Relaxed structures from a DFT study of SiPh(OMe)3 adsorbed on amorphous SiO2 with 4.1 OH per nm²

They can include metastable forms and reference structures, such as a clean host or a free molecule. Learned potentials proposed many of the starting structures, and made any amorphous part.

A slab (C9H26O63Si30), relaxed in r2SCAN+rVV10 with the first 34 atoms held:
128
Lattice="12.0481 0 0 -0.1842 12.0409 0 0 0 35" pbc="T T F"
H 6.495 8.504 5
H 1.397 2.37 5.221
H 5.891 4.253 5.189
H 11.44 11.547 5.236
O 0.269 11.591 5.618
O 0.771 2.226 5.933
O 8.161 3.645 6.092
H 10.633 4.226 6.212
Si 6.606 3.958 6.436
Si 6.571 8.685 6.449
Si 0.771 0.764 6.654
O 7.192 10.182 6.744
H 2.94 4.14 6.884
Si 9.444 3.98 7.027
O 5.941 2.668 7.147
O 7.549 7.546 7.092
O 5.076 8.57 7.086
O 2.237 0.405 7.21
O 6.488 5.182 7.481
O 9.145 0.083 7.704
O 11.695 0.874 7.784
O 9.067 5.368 7.81
O 3.884 10.753 7.875
O 9.703 2.679 7.951
Si 7.654 6.183 7.968
Si 7.948 10.878 8
Si 3.326 0.06 8.346
Si 10.2 1.178 8.301
Si 4.285 9.267 8.312
O 8.806 9.659 8.647
O 2.967 8.441 8.835
O 6.863 11.426 9.101
O 5.329 9.28 9.562
O 2.308 11.819 9.685
Si 3.011 4.29 8.328
O 2.997 5.886 8.462
O 4.47 1.166 8.662
Si 5.365 2.517 8.668
O 4.383 3.749 8.99
O 1.806 3.567 9.139
O 7.324 6.413 9.539
Si 2.838 7.02 9.57
O 6.526 2.631 9.808
O 10.35 1.087 9.902
Si 9.197 9.479 10.218
O 1.391 6.794 10.27
O 11.729 3.26 10.541
O 10.678 10.004 10.521
O 4.129 7.024 10.569
Si 1.294 3.304 10.656
O 9.004 7.962 10.706
Si 7.107 11.493 10.705
O 9.049 3.181 10.764
Si 10.452 2.353 10.919
Si 4.959 8.394 10.902
O 7.966 0.865 11.025
Si 7.617 2.438 10.998
Si 7.663 7.085 10.963
Si 2.009 0.279 11.141
O 8.169 10.358 11.103
O 1.954 1.914 11.219
O 0.338 11.781 11.39
O 6.403 7.989 11.484
O 1.683 4.577 11.609
Si 1.172 6.123 11.74
O 5.863 11.342 11.731
O 3.974 9.256 11.843
Si 11.414 10.584 11.839
H 4.714 3.812 12.194
O 7.944 6.069 12.183
O 2.77 11.626 12.273
O 10.715 1.831 12.415
O 11.724 6.129 12.373
O 0.213 9.327 12.404
O 7.135 2.773 12.505
O 1.968 7.189 12.688
Si 3.378 10.271 12.948
O 10.364 11.247 12.901
H 5.434 6.044 12.958
C 4.355 4.202 13.138
Si 1.175 8.445 13.373
Si 5.95 11.313 13.381
Si 10.286 0.72 13.513
H 3.175 2.47 13.579
C 4.758 5.459 13.566
H 8.045 10.559 13.636
Si 8.265 6.514 13.732
O 9.737 7.214 13.73
O 8.71 0.94 13.796
Si 7.369 1.88 13.868
C 3.487 3.452 13.92
Si 11.213 6.587 13.871
O 2.296 9.491 13.881
O 7.142 10.324 13.884
O 4.579 10.679 13.934
O 6.188 0.772 13.95
H 7.13 8.448 14.113
O 7.161 7.505 14.343
O 0.188 7.732 14.448
O 8.338 5.18 14.662
C 4.291 5.978 14.769
O 11.059 0.91 14.899
H 9.256 4.989 14.934
O 11.056 5.328 14.866
H 12.012 1.115 14.998
H 7.527 3.748 15.038
C 2.993 3.962 15.125
H 4.625 6.956 15.096
O 7.298 2.805 15.166
H 1.755 11.553 15.22
H 3.389 0.542 15.263
H 11.759 4.796 15.306
O 1.55 1.504 15.499
C 3.408 5.237 15.539
C 2.403 0.37 15.703
Si 1.891 2.963 16.194
O 0.45 3.728 16.357
H 3.041 5.648 16.476
H 2.51 0.16 16.769
H 10.989 2.404 16.912
H 4.525 2.871 17.189
C 11.492 3.294 17.292
H 10.773 4.105 17.396
O 2.494 2.739 17.685
C 3.873 2.589 18.019
H 4.072 1.551 18.292
H 11.948 3.089 18.261
H 4.092 3.228 18.874

A slab (C9H26O63Si30), relaxed in r2SCAN+rVV10 with the first 34 atoms held:
128
Lattice="12.0481 0 0 -0.1842 12.0409 0 0 0 35" pbc="T T F"
H 6.495 8.504 5
H 1.397 2.37 5.221
H 5.891 4.253 5.189
H 11.44 11.547 5.236
O 0.269 11.591 5.618
O 0.771 2.226 5.933
O 8.161 3.645 6.092
H 10.633 4.226 6.212
Si 6.606 3.958 6.436
Si 6.571 8.685 6.449
Si 0.771 0.764 6.654
O 7.192 10.182 6.744
H 2.94 4.14 6.884
Si 9.444 3.98 7.027
O 5.941 2.668 7.147
O 7.549 7.546 7.092
O 5.076 8.57 7.086
O 2.237 0.405 7.21
O 6.488 5.182 7.481
O 9.145 0.083 7.704
O 11.695 0.874 7.784
O 9.067 5.368 7.81
O 3.884 10.753 7.875
O 9.703 2.679 7.951
Si 7.654 6.183 7.968
Si 7.948 10.878 8
Si 3.326 0.06 8.346
Si 10.2 1.178 8.301
Si 4.285 9.267 8.312
O 8.806 9.659 8.647
O 2.967 8.441 8.835
O 6.863 11.426 9.101
O 5.329 9.28 9.562
O 2.308 11.819 9.685
Si 3.021 4.297 8.329
O 3.015 5.892 8.465
O 4.47 1.166 8.662
Si 5.368 2.514 8.672
O 4.392 3.751 8.99
O 1.814 3.587 9.146
O 7.316 6.41 9.538
Si 2.841 7.022 9.575
O 6.517 2.613 9.831
O 10.357 1.092 9.9
Si 9.193 9.468 10.215
O 1.394 6.79 10.272
O 11.723 3.29 10.519
O 10.679 9.983 10.505
O 4.122 7.036 10.585
O 9.046 3.19 10.727
Si 1.289 3.318 10.656
O 8.998 7.952 10.706
Si 7.112 11.492 10.704
Si 10.453 2.374 10.895
Si 4.957 8.405 10.911
O 7.984 0.857 11.037
Si 7.632 2.431 11.004
Si 7.654 7.08 10.965
Si 1.993 0.28 11.134
O 8.165 10.347 11.1
O 1.919 1.911 11.202
O 0.324 11.773 11.37
O 6.4 7.989 11.488
O 1.673 4.579 11.627
Si 1.169 6.128 11.745
O 5.864 11.351 11.728
Si 11.409 10.572 11.821
O 3.982 9.273 11.858
H 4.54 2.614 12.171
H 5.372 4.942 12.223
O 7.935 6.059 12.18
O 2.756 11.637 12.268
O 10.71 1.858 12.392
O 11.715 6.135 12.369
O 0.209 9.323 12.395
O 7.213 2.767 12.529
O 1.958 7.199 12.694
O 10.335 11.232 12.859
C 4.22 3.287 12.958
C 4.686 4.596 12.986
Si 3.37 10.291 12.956
Si 1.167 8.459 13.38
Si 5.961 11.309 13.378
Si 10.353 0.708 13.475
H 8.038 10.488 13.59
Si 8.243 6.503 13.732
O 9.715 7.211 13.743
O 8.807 0.97 13.876
H 3.013 1.804 13.913
Si 7.44 1.873 13.893
C 3.353 2.835 13.939
Si 11.198 6.596 13.861
O 2.291 9.503 13.885
O 7.134 10.287 13.863
O 4.571 10.721 13.936
O 6.271 0.755 13.956
C 4.273 5.46 13.994
H 4.645 6.477 14.023
H 7.073 8.413 14.11
O 7.119 7.471 14.341
O 0.17 7.739 14.443
O 11.371 0.78 14.714
O 8.328 5.172 14.664
H 9.248 4.999 14.941
O 11.05 5.331 14.861
H 11.743 1.627 15.006
C 2.923 3.689 14.964
C 3.396 5.009 14.973
H 7.532 3.746 15.058
H 11.716 4.65 15.083
O 7.339 2.796 15.193
H 3.084 5.686 15.763
O 0.247 3.192 15.922
H 3.001 11.834 16.125
H 4.131 1.294 16.157
Si 1.858 3.051 16.318
H 10.321 2.999 16.478
C 3.312 0.749 16.635
O 2.082 1.464 16.56
C 11.297 3.036 16.961
H 11.464 2.103 17.5
H 11.345 3.88 17.647
H 3.567 0.561 17.68
O 2.005 3.951 17.669
H 4.081 4.116 17.831
C 3.193 3.963 18.453
H 3.3 3.024 19.003
H 3.118 4.782 19.166

A slab (C9H26O63Si30), relaxed in r2SCAN+rVV10 with the first 34 atoms held:
128
Lattice="12.0481 0 0 -0.1842 12.0409 0 0 0 35" pbc="T T F"
H 6.495 8.504 5
H 1.397 2.37 5.221
H 5.891 4.253 5.189
H 11.44 11.547 5.236
O 0.269 11.591 5.618
O 0.771 2.226 5.933
O 8.161 3.645 6.092
H 10.633 4.226 6.212
Si 6.606 3.958 6.436
Si 6.571 8.685 6.449
Si 0.771 0.764 6.654
O 7.192 10.182 6.744
H 2.94 4.14 6.884
Si 9.444 3.98 7.027
O 5.941 2.668 7.147
O 7.549 7.546 7.092
O 5.076 8.57 7.086
O 2.237 0.405 7.21
O 6.488 5.182 7.481
O 9.145 0.083 7.704
O 11.695 0.874 7.784
O 9.067 5.368 7.81
O 3.884 10.753 7.875
O 9.703 2.679 7.951
Si 7.654 6.183 7.968
Si 7.948 10.878 8
Si 3.326 0.06 8.346
Si 10.2 1.178 8.301
Si 4.285 9.267 8.312
O 8.806 9.659 8.647
O 2.967 8.441 8.835
O 6.863 11.426 9.101
O 5.329 9.28 9.562
O 2.308 11.819 9.685
Si 3.01 4.292 8.328
O 3.013 5.889 8.458
O 4.472 1.163 8.661
Si 5.364 2.516 8.667
O 4.378 3.744 8.99
O 1.798 3.587 9.142
O 7.327 6.421 9.538
Si 2.846 7.019 9.566
O 6.526 2.631 9.805
O 10.342 1.091 9.902
Si 9.196 9.48 10.217
O 1.394 6.792 10.257
O 11.723 3.267 10.545
O 10.677 10.014 10.507
O 4.127 7.026 10.578
Si 1.29 3.311 10.659
O 9.003 7.966 10.719
Si 7.104 11.492 10.705
O 9.038 3.18 10.78
Si 10.445 2.356 10.921
Si 4.961 8.397 10.908
O 7.949 0.867 11.036
Si 7.602 2.44 11.008
Si 7.663 7.082 10.968
Si 2.011 0.289 11.139
O 8.175 10.364 11.104
O 1.957 1.923 11.211
O 0.336 11.796 11.378
O 6.403 7.984 11.494
O 1.681 4.584 11.616
Si 1.171 6.13 11.726
O 5.86 11.314 11.725
O 3.97 9.256 11.845
Si 11.415 10.598 11.821
O 7.96 6.047 12.168
O 11.717 6.152 12.348
O 2.772 11.631 12.264
O 10.717 1.826 12.41
O 0.216 9.335 12.372
O 7.1 2.773 12.511
O 1.961 7.199 12.678
H 4.449 3.387 12.933
Si 3.371 10.28 12.947
O 10.372 11.244 12.899
Si 1.17 8.466 13.352
Si 5.952 11.279 13.376
Si 10.286 0.718 13.509
H 4.05 5.732 13.611
H 8.027 10.459 13.583
Si 8.267 6.425 13.733
O 8.715 0.965 13.789
C 3.828 3.603 13.795
O 9.728 7.151 13.786
O 6.197 0.737 13.935
Si 7.354 1.866 13.867
Si 11.229 6.59 13.855
O 2.287 9.501 13.875
O 7.128 10.271 13.877
O 4.571 10.674 13.937
H 3.461 1.54 14.222
C 3.604 4.921 14.174
H 7.045 8.287 14.151
O 7.13 7.35 14.382
O 0.175 7.761 14.427
C 3.266 2.564 14.525
O 8.386 5.056 14.605
O 11.058 0.93 14.888
H 9.287 4.869 14.915
O 11.197 5.302 14.851
H -0.035 4.818 15.027
H 11.986 0.673 15.081
H 7.507 3.693 15.088
O 7.236 2.759 15.182
C 2.802 5.199 15.277
H 2.63 6.227 15.577
C 2.485 2.819 15.661
O 1.387 0.238 15.842
H 0.208 10.479 15.819
C 2.258 4.156 16.021
H 4.239 11.813 16.283
C 0.933 11 16.445
H 1.851 10.414 16.5
H 5.011 1.418 16.612
Si 2.016 1.443 16.802
H 11.559 2.929 16.858
H 1.688 4.381 16.918
C 4.536 0.539 17.055
H 0.516 11.12 17.447
O 3.278 0.87 17.64
H 11.025 1.414 17.593
C 11.664 2.287 17.739
H 5.175 0.151 17.847
O 0.967 1.896 17.951
H 11.334 2.834 18.62

The free adsorbate (C9H14O3Si), relaxed in r2SCAN+rVV10:
27
C9H14O3Si
Si -0.884 -0.257 0.451
C 0.868 1.869 -0.208
C 1.717 2.594 -1.034
C 1.964 2.155 -2.331
C 1.359 0.995 -2.797
C 0.508 0.275 -1.968
C 0.246 0.698 -0.66
H 0.683 2.219 0.803
H 2.187 3.499 -0.67
H 2.628 2.718 -2.976
H 1.55 0.652 -3.808
H 0.033 -0.627 -2.341
C 1.077 -0.636 2.308
O -0.263 -0.33 1.963
H 1.771 -0.406 1.493
H 1.356 -0.04 3.178
H 1.173 -1.694 2.565
C -3.39 -0.001 1.348
O -2.318 0.488 0.553
H -4.24 0.666 1.209
H -3.115 -0.013 2.406
H -3.676 -1.01 1.041
C -0.205 -2.799 -0.098
O -1.156 -1.751 -0.161
H 0.792 -2.464 -0.406
H -0.141 -3.208 0.915
H -0.525 -3.592 -0.774
